Relaxed structures from a DFT study of gaseous BMe2(NH2); name: aminodimethylborane

They can include metastable forms and fragments. An ion may have rearranged or come apart. Learned potentials proposed many of the starting structures.

The neutral form of BMe2(NH2) (1 B, 2 C, 8 H and 1 N atoms, singlet), relaxed in ωB97X-D3(BJ):
12
pbc="F F F"
B -0.014 0.137 -0.133
C 0.572 -1.282 -0.527
H 1.449 -1.517 0.086
H -0.161 -2.07 -0.318
H 0.865 -1.367 -1.578
C -0.482 0.434 1.351
H -0.869 1.447 1.502
H 0.347 0.284 2.051
H -1.263 -0.272 1.655
N -0.12 1.14 -1.109
H -0.488 2.057 -0.917
H 0.166 1.009 -2.065

The cation of BMe2(NH2) (1 B, 2 C, 8 H and 1 N atoms, charge +1, doublet), relaxed in ωB97X-D3(BJ):
12
pbc="F F F"
B 0.022 0.039 0.112
C 0.464 0.959 -1.078
H -0.164 0.767 -1.95
H 1.481 0.614 -1.326
H 0.515 2.024 -0.858
C -0.68 -1.354 -0.047
H -0.537 -2.052 0.776
H -1.753 -1.113 -0.107
H -0.396 -1.805 -1
N 0.283 0.519 1.479
H 1.197 0.454 1.93
H -0.432 0.947 2.069
